Relaxed structures from a DFT study of Ge on Hf's site in HfZrO4 (P21)

They can include metastable forms and reference structures, such as a clean host or a free molecule. Learned potentials proposed many of the starting structures, and made any amorphous part.

A periodic cell (GeHf15O64Zr16), relaxed in r2SCAN:
96
Lattice="-0.0046 0 10.5321 10.0993 0 5.2652 -0.0023 10.1551 5.266" pbc="T T T"
O 2.148 0.617 1.906
Zr 1.188 2.509 2.412
O 2.881 3.222 3.311
O 0.126 1.277 3.752
O 5.218 1.268 3.851
O 0.192 6.42 3.889
O 0.196 3.835 4.053
O 2.827 0.753 4.534
O 7.849 0.751 4.542
O 2.85 5.813 4.57
Hf 3.861 2.536 5.09
Hf 6.217 0.017 5.44
Hf 1.166 5.088 5.439
O 2.199 3.303 5.939
O 7.237 3.264 5.963
O 2.223 8.378 5.977
O 10.079 1.183 6.241
O 4.843 1.268 6.456
O 4.878 6.34 6.471
O 4.864 3.806 6.682
O 2.149 0.72 7.172
O 7.239 0.751 7.169
O 2.166 5.795 7.191
O 7.221 5.791 7.189
Zr 6.218 2.544 7.735
Zr 1.164 2.558 7.709
Zr 1.199 7.603 7.787
Zr 6.272 7.612 7.755
Zr 3.868 5.072 8.073
Zr 8.929 5.102 8.081
Zr 3.887 10.143 8.062
O 2.876 3.242 8.613
O 7.909 3.292 8.608
O 2.908 8.317 8.628
O 8.007 8.314 8.635
O 5.125 1.248 9.122
O 5.236 6.338 9.132
O 0.176 6.364 9.152
O 5.223 3.796 9.348
O 0.187 3.855 9.338
O 5.267 8.88 9.348
O 0.187 8.89 9.365
O 7.845 0.767 9.789
O 2.833 5.83 9.834
O 7.912 5.845 9.842
O 2.648 0.689 9.871
Hf 8.913 2.549 10.325
Hf 3.835 2.525 10.368
Hf 3.888 7.61 10.377
Hf 8.969 7.68 10.4
Hf 6.213 0.007 10.702
Hf 1.161 5.081 10.709
Hf 6.239 5.074 10.696
Hf 1.179 10.15 10.683
O 2.204 3.313 11.234
O 7.247 3.283 11.23
O 2.224 8.37 11.251
O 7.286 8.398 11.272
O 9.915 1.26 11.598
O 4.824 1.258 11.72
O 4.858 6.345 11.732
O 9.906 6.364 11.751
O 4.858 3.801 11.933
O 9.897 3.819 11.926
O 4.869 8.887 11.96
O 9.99 8.883 11.984
O 7.197 0.744 12.435
O 2.149 5.805 12.466
O 7.201 5.798 12.453
Zr 6.223 2.559 13.002
Zr 1.204 7.639 13.025
Zr 6.229 7.619 13.012
Zr 8.902 0.03 13.299
Zr 3.854 5.074 13.327
Zr 8.908 5.096 13.338
Zr 3.801 10.136 13.337
Zr 8.902 10.132 13.301
O 7.881 3.324 13.894
O 2.914 8.295 13.887
O 7.943 8.332 13.893
O 10.055 1.439 14.146
O 5.223 6.338 14.393
O 5.209 3.811 14.607
O 5.248 8.873 14.622
O 0.272 9.077 14.745
O 7.886 5.854 15.106
Hf 8.938 2.509 15.582
Hf 3.899 7.593 15.642
Hf 8.926 7.621 15.656
Hf 6.237 5.05 15.968
Ge 1.292 10.001 16.127
O 7.279 8.397 16.535
O 9.9 6.342 17.018
O 9.889 3.761 17.205
O 4.89 8.869 17.223
O 9.947 8.882 17.245

A periodic cell (GeHf15O64Zr16, charge +2), relaxed in r2SCAN:
96
Lattice="-0.0046 0 10.5321 10.0993 0 5.2652 -0.0023 10.1551 5.266" pbc="T T T"
O 2.019 0.649 1.827
Zr 1.269 2.546 2.519
Zr 3.836 0.008 2.805
O 2.909 3.266 3.358
O 0.031 1.279 3.676
O 5.184 1.269 3.867
O 0.177 6.383 3.898
O 0.214 3.82 4.075
O 2.739 0.823 4.48
O 7.875 0.802 4.528
O 2.856 5.823 4.576
Hf 3.89 2.55 5.12
Hf 6.233 0.022 5.441
Hf 1.16 5.143 5.442
O 2.207 3.342 5.958
O 7.196 3.324 6.004
O 2.225 8.285 5.995
O 4.879 1.266 6.464
O 4.854 6.355 6.498
O 4.835 3.811 6.702
O 7.33 0.833 7.132
O 2.184 0.784 7.157
O 2.123 5.793 7.227
O 7.224 5.828 7.199
Zr 1.212 2.64 7.645
Zr 6.196 2.562 7.772
Zr 1.166 7.644 7.822
Zr 6.221 7.619 7.761
Zr 3.843 5.093 8.091
Zr 8.913 5.07 8.093
O 2.874 8.357 8.649
O 2.854 3.244 8.651
O 7.873 3.321 8.66
O 7.959 8.345 8.665
O 0.088 1.312 8.968
O 5.158 1.254 9.129
O 5.217 6.349 9.146
O 0.176 6.36 9.166
O 0.165 3.825 9.318
O 5.243 8.905 9.339
O 5.201 3.803 9.361
O 0.155 8.873 9.418
O 7.821 0.745 9.845
O 2.806 0.551 9.865
O 2.818 5.845 9.852
O 7.908 5.87 9.85
Hf 8.901 2.544 10.331
O 0.314 1.268 10.42
Hf 3.841 2.52 10.379
Hf 3.885 7.619 10.384
Hf 8.965 7.688 10.391
Hf 1.182 5.03 10.709
Hf 6.245 5.063 10.697
Hf 1.179 10.133 10.731
O 7.236 3.266 11.245
O 2.224 3.301 11.279
O 2.236 8.414 11.28
O 7.333 8.455 11.324
O 9.906 1.272 11.693
O 4.861 6.35 11.742
O 4.79 1.266 11.756
O 9.897 6.459 11.778
O 4.854 3.806 11.944
O 9.89 3.865 11.908
O 4.892 8.889 11.934
O 10.033 9.107 11.95
O 7.163 0.726 12.462
O 2.155 5.775 12.472
O 7.199 5.798 12.452
Zr 6.188 2.559 13.001
Zr 1.218 7.599 13.045
Zr 6.207 7.598 12.995
Zr 3.87 5.095 13.335
Zr 8.915 5.135 13.332
Zr 3.824 10.13 13.325
Zr 8.777 10.022 13.432
O 7.883 3.323 13.872
O 7.936 8.235 13.946
O 2.94 8.271 13.872
O 5.242 6.339 14.417
O 5.227 3.811 14.623
O 5.282 8.87 14.597
O 0.319 8.97 14.691
O 7.902 5.782 15.136
Hf 8.772 2.636 15.555
Hf 3.923 7.594 15.623
Hf 8.919 7.554 15.72
Hf 6.201 5.09 15.993
Ge 1.408 9.868 16.04
Hf 6.16 10.153 15.994
O 7.273 8.402 16.568
O 9.912 6.26 17.033
O 9.867 3.603 17.228
O 4.848 8.883 17.214
O 9.934 8.837 17.268
Zr 8.825 10.104 18.547

A periodic cell (GeHf15O64Zr16, charge -2), relaxed in r2SCAN:
96
Lattice="-0.0046 0 10.5321 10.0993 0 5.2652 -0.0023 10.1551 5.266" pbc="T T T"
O 2.217 0.778 1.982
Zr 1.156 2.542 2.445
Zr 3.87 0.021 2.807
O 2.887 3.256 3.357
O 0.232 1.274 3.9
O 5.241 1.284 3.869
O 0.205 6.33 3.882
O 0.189 3.81 4.07
O 2.886 0.731 4.608
O 7.877 0.743 4.581
O 2.871 5.796 4.583
Hf 3.874 2.548 5.097
Hf 1.177 0.016 5.429
Hf 1.179 5.074 5.439
O 2.194 3.265 5.957
O 7.254 3.275 5.961
O 2.244 8.225 6.019
O 4.844 1.282 6.474
O 4.852 6.341 6.464
O 9.717 1.407 6.646
O 4.871 3.811 6.676
O 2.142 0.693 7.221
O 7.152 0.655 7.215
O 2.133 5.725 7.219
O 7.202 5.778 7.2
Zr 6.251 2.543 7.728
Zr 1.168 2.553 7.743
Zr 1.163 7.631 7.718
Zr 6.22 7.632 7.738
Zr 8.95 0.028 8.038
Zr 3.884 0.027 8.077
Zr 3.862 5.079 8.072
Zr 8.923 5.099 8.077
O 2.906 3.234 8.608
O 7.946 3.256 8.61
O 2.876 8.342 8.631
O 7.874 8.334 8.635
O 0.027 1.393 9.002
O 5.304 1.294 9.135
O 0.174 6.371 9.148
O 5.228 6.356 9.131
O 0.208 3.85 9.344
O 5.251 3.826 9.34
O 0.199 8.907 9.32
O 5.232 8.891 9.337
O 3.015 0.744 9.837
O 7.924 0.741 9.834
O 2.852 5.824 9.838
O 7.903 5.824 9.839
Hf 3.887 2.546 10.372
Hf 8.937 2.537 10.366
Hf 3.867 7.629 10.367
Hf 8.955 7.651 10.365
Hf 6.234 0.021 10.697
Hf 1.163 5.113 10.717
Hf 6.23 5.091 10.706
Hf 6.218 10.153 10.709
O 2.212 3.307 11.229
O 7.257 3.287 11.228
O 7.229 8.34 11.223
O 2.187 8.352 11.24
O 4.885 1.291 11.74
O 9.92 1.279 11.7
O 4.848 6.349 11.727
O 9.902 6.323 11.727
O 9.906 3.807 11.941
O 4.85 8.883 11.93
O 4.885 3.82 11.953
O 9.828 8.805 11.987
O 7.216 0.725 12.447
O 2.153 5.796 12.47
O 7.206 5.787 12.461
Zr 6.245 2.554 13.01
Zr 6.235 7.637 12.992
Zr 1.156 7.664 13.007
Zr 8.93 0.005 13.332
Zr 3.852 5.08 13.334
Zr 8.917 5.095 13.345
O 7.914 3.301 13.89
O 2.894 8.326 13.89
O 7.916 8.31 13.898
O 5.237 6.348 14.389
O 0.124 8.829 14.467
O 5.238 3.818 14.61
O 5.261 8.9 14.589
O 7.9 5.828 15.116
Hf 8.952 2.515 15.634
Hf 3.898 7.612 15.615
Hf 8.921 7.652 15.62
Hf 6.232 5.071 15.97
Ge 1.379 10.101 15.973
O 7.237 8.362 16.506
O 9.89 6.392 17.017
O 9.892 8.916 17.147
O 9.938 3.882 17.193
O 4.86 8.9 17.195

A periodic cell (GeHf15O64Zr16, charge -1, atomic moments summing to 0.8 μB), relaxed in r2SCAN:
96
Lattice="-0.0046 0 10.5321 10.0993 0 5.2652 -0.0023 10.1551 5.266" pbc="T T T"
O 2.137 0.671 1.91
Zr 1.136 2.531 2.429
Zr 3.871 0.004 2.797
O 2.879 3.227 3.327
O 0.203 1.277 3.886
O 5.227 1.272 3.856
O 0.196 6.364 3.877
O 0.187 3.822 4.059
O 2.854 0.731 4.559
O 7.871 0.743 4.571
O 2.859 5.804 4.571
Hf 3.86 2.541 5.085
Hf 1.165 0.017 5.429
Hf 6.216 0.003 5.439
Hf 1.172 5.081 5.438
O 2.192 3.284 5.953
O 7.243 3.265 5.967
O 2.237 8.327 5.968
O 4.83 1.273 6.458
O 4.865 6.341 6.457
O 9.747 1.373 6.599
O 4.865 3.805 6.677
O 2.14 0.703 7.199
O 7.145 0.667 7.215
O 2.152 5.78 7.195
O 7.206 5.786 7.191
Zr 6.232 2.535 7.732
Zr 1.154 2.557 7.742
Zr 1.163 7.628 7.747
Zr 6.245 7.627 7.738
Zr 8.936 0.034 8.028
Zr 3.854 -0.001 8.055
Zr 3.861 5.074 8.064
Zr 8.919 5.108 8.074
O 2.89 3.228 8.61
O 7.93 3.267 8.607
O 2.889 8.321 8.607
O 7.948 8.323 8.615
O 0.037 1.393 9.011
O 5.21 1.272 9.131
O 5.229 6.346 9.118
O 0.176 6.372 9.142
O 5.233 3.809 9.342
O 0.194 3.855 9.336
O 0.193 8.907 9.325
O 5.24 8.887 9.327
O 7.891 0.756 9.816
O 2.846 5.817 9.831
O 7.905 5.833 9.839
O 2.887 0.668 9.856
Hf 3.859 2.533 10.369
Hf 8.924 2.548 10.354
Hf 3.871 7.615 10.36
Hf 8.966 7.669 10.366
Hf 6.225 0.015 10.699
Hf 1.159 5.103 10.712
Hf 6.23 5.081 10.695
O 2.192 3.285 11.227
O 7.244 3.28 11.228
O 2.197 8.36 11.231
O 7.252 8.356 11.225
O 4.847 1.272 11.734
O 9.905 1.283 11.694
O 4.851 6.343 11.719
O 9.906 6.356 11.732
O 4.863 3.804 11.937
O 9.901 3.821 11.933
O 4.857 8.878 11.927
O 9.921 8.871 11.95
O 7.206 0.722 12.447
O 2.149 5.795 12.462
O 7.199 5.784 12.454
Zr 6.233 2.551 13.007
Zr 6.244 7.629 12.987
Zr 1.171 7.662 13.007
Zr 8.933 0.028 13.338
Zr 3.848 5.072 13.323
Zr 8.907 5.096 13.34
O 7.902 3.301 13.887
O 2.918 8.297 13.866
O 7.944 8.309 13.871
O 5.235 6.341 14.38
O 5.222 3.811 14.605
O 0.223 8.912 14.563
O 5.265 8.886 14.589
O 7.896 5.832 15.111
Hf 8.948 2.515 15.631
Hf 3.918 7.598 15.604
Hf 8.921 7.644 15.625
Hf 6.232 5.055 15.967
Ge 1.424 9.997 16.037
O 7.246 8.369 16.501
O 9.897 6.389 17.011
O 9.925 3.87 17.195
O 4.869 8.885 17.196
O 9.908 8.912 17.179

A periodic cell (GeHf15O64Zr16, charge +2), relaxed in r2SCAN:
96
Lattice="-0.0046 0 10.5321 10.0993 0 5.2652 -0.0023 10.1551 5.266" pbc="T T T"
O 0.168 1.248 1.074
Zr 1.103 2.708 2.533
O 2.869 3.276 3.335
O 0.146 1.302 3.762
O 5.242 1.265 3.89
O 0.188 6.444 3.913
O 0.191 3.875 4.064
O 2.743 0.783 4.323
O 7.943 0.74 4.586
O 2.851 5.881 4.568
Hf 3.873 2.542 5.083
Hf 1.17 0.012 5.439
Hf 6.248 0.031 5.454
Hf 1.19 5.127 5.471
O 2.205 3.312 5.939
O 7.237 3.269 5.973
O 2.241 8.153 6.069
O 4.855 1.275 6.454
O 4.892 6.34 6.471
O 2.122 9.555 6.534
O 4.86 3.808 6.682
O 2.207 0.783 7.097
O 7.266 0.769 7.168
O 2.14 5.783 7.219
O 7.223 5.811 7.186
Zr 1.203 2.598 7.689
Zr 6.285 7.607 7.748
Zr 6.226 2.572 7.757
Zr 1.118 7.642 7.813
Zr 3.858 0.016 8.034
Zr 3.864 5.115 8.068
Zr 8.909 5.165 8.111
Zr 3.963 10.049 8.11
O 2.866 3.313 8.626
O 7.92 3.312 8.626
O 8.011 8.336 8.637
O 2.91 8.292 8.657
O 0.14 1.313 9.02
O 5.148 1.284 9.147
O 5.239 6.369 9.146
O 0.172 6.357 9.165
O 0.179 3.82 9.35
O 5.239 3.831 9.34
O 5.261 8.914 9.308
O 0.172 8.903 9.393
O 7.851 0.779 9.829
O 2.686 0.855 9.774
O 2.847 5.818 9.871
O 7.9 5.856 9.856
Ge 1.085 0.267 10.35
Hf 3.849 2.602 10.363
Hf 8.888 2.558 10.352
Hf 3.876 7.602 10.387
Hf 8.954 7.669 10.447
Hf 6.197 0.034 10.703
Hf 1.162 5.086 10.706
Hf 6.228 5.094 10.706
O 7.215 8.37 11.236
O 2.179 3.274 11.292
O 7.228 3.275 11.253
O 2.233 8.404 11.27
O 9.893 1.27 11.667
O 4.711 1.251 11.769
O 9.9 6.336 11.768
O 4.85 6.351 11.757
O 4.848 3.815 11.932
O 9.906 3.812 11.929
O 4.866 8.907 11.932
O 9.77 8.789 12.035
O 7.14 0.735 12.469
O 2.14 5.796 12.479
O 7.204 5.789 12.467
Zr 6.198 2.572 13.01
Zr 1.224 7.635 13.033
Zr 6.249 7.633 12.987
Zr 8.857 0.016 13.28
Zr 3.859 5.096 13.329
Zr 8.911 5.088 13.34
Zr 8.896 10.109 13.335
O 7.914 3.253 13.907
O 7.912 8.329 13.939
O 2.904 8.382 13.935
O 5.25 6.352 14.404
O 5.209 3.815 14.603
O 5.284 8.911 14.577
O 0.284 9.032 14.747
O 7.899 5.821 15.121
Hf 8.905 2.556 15.614
Hf 4.014 7.591 15.584
Hf 8.909 7.61 15.678
Hf 6.232 5.052 15.978
O 7.285 8.429 16.554
O 9.914 6.364 17.031
O 9.849 3.819 17.219
O 4.884 8.847 17.176
O 9.965 8.901 17.273

A periodic cell (GeHf15O64Zr16, charge +2), relaxed in r2SCAN:
96
Lattice="-0.0046 0 10.5321 10.0993 0 5.2652 -0.0023 10.1551 5.266" pbc="T T T"
O 2.359 0.833 1.73
Zr 1.165 2.605 2.455
O 2.858 3.299 3.349
O 0.165 1.276 3.765
O 0.17 6.39 3.849
O 5.27 1.268 3.855
O 0.196 3.832 4.039
O 2.8 0.786 4.417
O 7.906 0.733 4.544
O 2.81 5.891 4.534
Hf 3.869 2.552 5.072
Hf 1.196 0 5.425
Hf 6.274 0 5.41
Hf 1.17 5.09 5.424
Ge 0.931 9.813 5.596
O 7.247 3.243 5.963
O 2.224 3.318 5.962
O 2.135 8.404 6.002
O 10.032 1.119 6.349
O 4.86 1.239 6.396
O 4.857 6.331 6.443
O 4.869 3.779 6.678
O 2.196 0.746 7.227
O 7.198 0.707 7.184
O 2.175 5.794 7.176
O 7.214 5.784 7.164
Zr 6.229 2.525 7.724
Zr 1.169 2.569 7.718
Zr 6.267 7.591 7.711
Zr 1.215 7.562 7.811
Zr 3.873 5.054 8.047
Zr 8.917 5.089 8.04
Zr 8.883 0 8.089
Zr 4.013 10.127 8.096
O 7.924 3.263 8.591
O 7.977 8.297 8.599
O 2.901 8.368 8.616
O 2.864 3.221 8.685
O 0.064 1.361 8.952
O 4.96 1.242 9.127
O 0.16 6.35 9.142
O 5.227 6.331 9.105
O 0.198 3.838 9.331
O 5.254 3.801 9.339
O 5.282 8.876 9.312
O 0.195 8.894 9.38
O 7.819 0.799 9.781
O 7.897 5.808 9.808
O 2.816 5.864 9.791
Hf 8.918 2.559 10.336
Hf 3.891 7.589 10.342
Hf 3.902 2.644 10.436
Hf 8.88 7.563 10.365
Hf 6.202 -0.001 10.685
Hf 1.169 5.092 10.695
Hf 6.232 5.081 10.692
O 2.444 0.793 10.75
O 7.256 3.292 11.23
O 7.267 8.355 11.242
O 2.239 3.408 11.297
O 2.289 8.435 11.276
O 9.924 1.255 11.622
O 4.874 1.285 11.721
O 4.861 6.34 11.716
O 9.912 6.336 11.734
O 4.877 3.819 11.93
O 9.902 3.807 11.911
O 4.918 8.848 11.904
O 9.91 8.83 12.005
O 7.204 0.729 12.429
O 7.217 5.789 12.436
O 2.174 5.876 12.431
Zr 6.259 2.561 12.993
Zr 1.211 7.63 13.02
Zr 6.265 7.585 13.018
Zr 3.916 10.071 13.16
Zr 8.906 0.026 13.278
Zr 3.846 5.099 13.321
Zr 8.918 5.079 13.329
O 7.926 3.281 13.896
O 7.952 8.336 13.89
O 2.841 8.453 13.957
O 5.194 6.352 14.384
O 5.216 3.812 14.588
O 5.25 8.877 14.571
O 0.168 8.992 14.707
O 7.865 5.852 15.078
Hf 8.956 2.498 15.578
Hf 3.868 7.624 15.627
Hf 8.921 7.61 15.649
Hf 6.229 5.046 15.954
O 7.27 8.403 16.508
O 9.9 6.333 16.997
O 9.893 3.755 17.185
O 4.865 8.869 17.177
O 9.969 8.875 17.244

A periodic cell (GeHf31O128Zr32), relaxed in r2SCAN:
192
Lattice="10.1016 -10.1551 -0.0009 -10.1016 -10.1551 0.0009 -10.097 0 -10.5312" pbc="T T T"
Hf -13.959 -15.241 -10.369
Hf -8.931 -15.217 -10.363
Hf -13.987 -10.148 -10.364
Hf -8.926 -10.14 -10.368
Hf -3.873 -10.134 -10.37
Hf -13.968 -5.068 -10.374
Hf -8.929 -5.052 -10.358
Ge -18.904 -10.299 -10.203
O -7.89 -16.993 -9.824
O -12.94 -11.931 -9.824
O -7.894 -11.943 -9.834
O -2.813 -11.912 -9.806
O -12.954 -6.864 -9.836
O -7.904 -6.857 -9.845
O -2.846 -6.872 -9.843
O -7.882 -1.769 -9.827
O -10.111 -19.117 -9.552
O -10.302 -8.871 -9.36
O -10.301 -13.965 -9.331
O -5.242 -13.952 -9.341
O -15.371 -8.886 -9.338
O -5.237 -8.876 -9.339
O -10.294 -3.783 -9.318
O -5.231 -3.806 -9.334
O -10.297 -16.551 -9.123
O -5.238 -16.499 -9.138
O -15.319 -11.427 -9.119
O -10.276 -11.417 -9.129
O -5.221 -11.417 -9.128
O -0.107 -11.418 -9.082
O -10.285 -6.327 -9.137
O -5.234 -6.338 -9.131
O -7.952 -19.697 -8.619
O -12.988 -14.527 -8.609
O -7.945 -14.51 -8.606
O -2.899 -14.518 -8.612
O -13.006 -9.435 -8.621
O -7.937 -9.433 -8.624
O -2.841 -9.398 -8.635
O -7.932 -4.353 -8.613
Zr -8.908 -17.803 -8.114
Zr -13.953 -12.692 -8.06
Zr -8.915 -12.678 -8.066
Zr -3.87 -12.685 -8.065
Zr -13.976 -7.598 -8.072
Zr -8.919 -7.596 -8.077
Zr -3.862 -7.588 -8.081
Zr -8.901 -2.544 -8.011
Zr -1.188 -10.174 -7.751
Zr -11.295 -10.139 -7.75
Zr -11.276 -15.231 -7.735
Zr -6.24 -15.224 -7.745
Zr -16.312 -10.16 -7.727
Zr -6.233 -10.135 -7.742
Zr -11.291 -5.059 -7.739
Zr -6.223 -5.063 -7.731
O -7.212 -17.083 -7.215
O -12.257 -11.983 -7.184
O -7.211 -11.973 -7.19
O -2.149 -11.984 -7.188
O -12.27 -6.892 -7.207
O -7.206 -6.898 -7.205
O -2.172 -6.886 -7.182
O -7.187 -1.838 -7.179
O -9.918 -13.956 -6.669
O -4.875 -13.956 -6.678
O -14.974 -8.876 -6.672
O -9.928 -8.88 -6.723
O -4.864 -8.876 -6.686
O 0.143 -8.885 -6.742
O -9.926 -3.805 -6.659
O -4.863 -3.8 -6.663
O -9.9 -16.503 -6.473
O -4.866 -16.49 -6.471
O -14.947 -11.417 -6.454
O -9.912 -11.417 -6.463
O -4.853 -11.414 -6.466
O -9.907 -6.333 -6.477
O -4.857 -6.332 -6.464
O 0.197 -11.426 -6.438
O -7.254 -14.493 -5.97
O -2.208 -14.478 -5.972
O -12.316 -9.4 -5.993
O -7.251 -9.395 -5.985
O -2.209 -9.416 -5.972
O 2.831 -9.398 -5.991
O -7.255 -4.319 -5.97
O -2.196 -4.325 -5.965
Hf -11.282 -7.601 -5.458
Hf -1.186 -7.61 -5.452
Hf -6.231 -17.761 -5.446
Hf -11.269 -12.686 -5.429
Hf -6.223 -12.688 -5.441
Hf -1.181 -12.686 -5.418
Hf -6.222 -7.604 -5.443
Hf -6.21 -2.535 -5.42
Hf -8.939 -15.223 -5.102
Hf -3.881 -15.221 -5.099
Hf -13.978 -10.135 -5.096
Hf -8.922 -10.148 -5.127
Hf -3.889 -10.135 -5.097
Hf 1.174 -10.146 -5.1
Hf -8.928 -5.069 -5.096
Hf -3.868 -5.075 -5.093
O -2.857 -17.016 -4.58
O -7.887 -11.945 -4.565
O -2.855 -11.934 -4.564
O 2.215 -11.929 -4.562
O -7.893 -6.851 -4.593
O -2.858 -6.879 -4.562
O 2.198 -6.862 -4.574
O -2.823 -1.768 -4.545
O -10.281 -8.882 -4.182
O -5.25 -13.946 -4.07
O -0.189 -13.943 -4.064
O -5.257 -8.87 -4.073
O -0.194 -8.869 -4.095
O 4.842 -8.873 -4.08
O -5.23 -3.795 -4.059
O -0.192 -3.787 -4.059
O -5.238 -16.485 -3.866
O -0.197 -16.483 -3.874
O -5.243 -11.405 -3.854
O -0.18 -11.408 -3.854
O 4.89 -11.415 -3.853
O -5.229 -6.334 -3.856
O -0.192 -6.327 -3.864
O -10.252 -11.41 -3.835
O -2.895 -19.558 -3.367
O -2.892 -14.498 -3.357
O -7.955 -9.436 -3.363
O 2.155 -9.435 -3.351
O -7.953 -14.51 -3.343
O 2.16 -14.515 -3.344
O -2.906 -9.435 -3.34
O -2.884 -4.354 -3.343
Zr -3.872 -17.738 -2.8
Zr -8.897 -12.661 -2.793
Zr -3.871 -12.671 -2.799
Zr 1.187 -12.67 -2.796
Zr -8.931 -7.591 -2.825
Zr -3.886 -7.609 -2.789
Zr 1.177 -7.59 -2.811
Zr -3.835 -2.517 -2.784
Zr -6.24 -15.212 -2.471
Zr -1.187 -15.204 -2.463
Zr -6.296 -10.163 -2.465
Zr -11.29 -10.112 -2.502
Zr -1.191 -10.132 -2.474
Zr 3.865 -10.137 -2.478
Zr -6.237 -5.067 -2.462
Zr -1.177 -5.027 -2.454
O -2.206 -16.983 -1.914
O -7.186 -12.011 -1.924
O -2.163 -11.963 -1.919
O 2.9 -11.974 -1.922
O -7.217 -6.911 -1.921
O -2.174 -6.874 -1.926
O 2.881 -6.897 -1.93
O -2.09 -1.832 -1.905
O -10.135 -8.706 -1.645
O -4.87 -13.956 -1.41
O 0.181 -13.927 -1.402
O -4.974 -8.895 -1.403
O 0.163 -8.854 -1.422
O 5.215 -8.87 -1.419
O -4.865 -3.802 -1.407
O 0.189 -3.719 -1.385
O -4.879 -16.486 -1.199
O 0.195 -16.445 -1.196
O -4.861 -11.42 -1.189
O 0.191 -11.394 -1.201
O 5.267 -11.415 -1.198
O -4.869 -6.35 -1.191
O 0.19 -6.298 -1.207
O -9.827 -11.22 -1.057
O -2.209 -14.452 -0.704
O 2.841 -14.476 -0.701
O -7.453 -9.457 -0.66
O -2.239 -9.376 -0.72
O 2.842 -9.403 -0.71
O 7.855 -9.394 -0.729
O -2.191 -4.303 -0.688
O 2.846 -4.326 -0.7
Hf -1.151 -17.795 -0.22
Hf -6.203 -12.702 -0.166
Hf -1.173 -12.675 -0.171
Hf 3.879 -12.683 -0.174
Hf -6.266 -7.619 -0.164
Hf -1.181 -7.589 -0.183
Hf 3.869 -7.606 -0.177
Hf -1.131 -2.464 -0.139
